Relaxed point defects in YScO3 (Pnma)

Each is one defect in a periodic cell, named by the atoms that it adds and removes. Nearby atoms may have rearranged, and its site needn't be the most stable one. Unless it was free, the lattice is the bulk crystal's, which may come from another functional.

One O vacancy (O47Sc16Y16), relaxed in r2SCAN:
79
Lattice="0 0 10.8411 -5.7122 7.9111 5.4206 0 -15.8222 -10.8411" pbc="T T T"
O -1.732 -11.334 -6.467
O -0.325 -13.851 -6.112
Y -3.22 -9.898 -5.533
Sc -0.005 -11.88 -5.386
Sc -5.708 -7.905 -5.416
Sc -0.007 -7.928 -5.432
O -3.962 -7.374 -4.389
O -1.126 -12.433 -3.744
O -1.107 -7.402 -3.745
O -2.539 -9.897 -3.415
Y -5.364 -5.928 -2.815
Sc -2.869 -7.916 -2.714
Sc -2.845 -3.963 -2.71
Y -0.368 -9.872 -2.599
O -3.188 -5.931 -2.016
O -4.61 -8.464 -1.676
O -1.755 -11.325 -1.041
O -1.757 -8.446 -1.039
O -1.769 -3.409 -1.027
O -0.326 -13.839 -0.695
O -0.339 -5.922 -0.703
Y -3.222 -9.887 -0.11
Y -3.194 -1.928 -0.062
Sc -0.012 -11.862 0.005
Sc -0.017 -7.905 0.011
Sc -0.011 -3.949 -0.008
Y -2.515 -5.918 0.103
O -5.393 -2 0.693
O -3.97 -7.38 1.033
O -3.958 0.498 1.025
O -3.984 -4.503 1.057
O -1.131 -12.402 1.665
O -1.133 -7.328 1.66
O -1.11 -4.455 1.685
O -1.127 0.534 1.667
O -2.544 -9.891 2.006
O -2.541 -1.981 2.06
Y -5.359 -5.964 2.611
Y -5.356 1.949 2.607
Sc -2.85 -7.912 2.704
Sc -2.872 -3.96 2.727
Sc -2.854 0.003 2.726
Sc -2.868 3.95 2.709
Y -0.38 -9.924 2.828
Y -0.366 -1.999 2.817
O -3.188 -5.936 3.42
O -3.187 1.977 3.419
O -4.612 -8.428 3.739
O -4.624 -0.511 3.745
O -4.612 -3.4 3.759
O -4.605 4.514 3.753
O -1.751 -8.463 4.378
O -1.765 -3.446 4.413
O -1.759 -0.538 4.399
O -0.328 -5.949 4.719
Y -3.232 -1.985 5.317
Sc -0.003 -3.967 5.433
Sc -0.005 -0.007 5.418
Y -2.499 -5.926 5.529
Y -2.5 1.968 5.536
O -5.407 -1.971 6.129
O -5.398 5.94 6.121
O -3.971 -4.479 6.469
O -3.98 0.539 6.462
O -3.971 3.424 6.452
O -1.108 -4.515 7.105
O -1.116 0.51 7.099
O -2.544 -1.991 7.43
Y -5.363 2.003 8.019
Sc -2.879 -0.013 8.133
Sc -2.861 3.95 8.133
Y -0.367 -1.958 8.238
O -3.195 1.966 8.833
O -4.607 -0.597 9.17
O -4.616 4.469 9.167
O -1.742 -0.517 9.796
Y -2.5 1.964 10.949
O -5.391 5.923 11.544
O -3.978 3.392 11.886
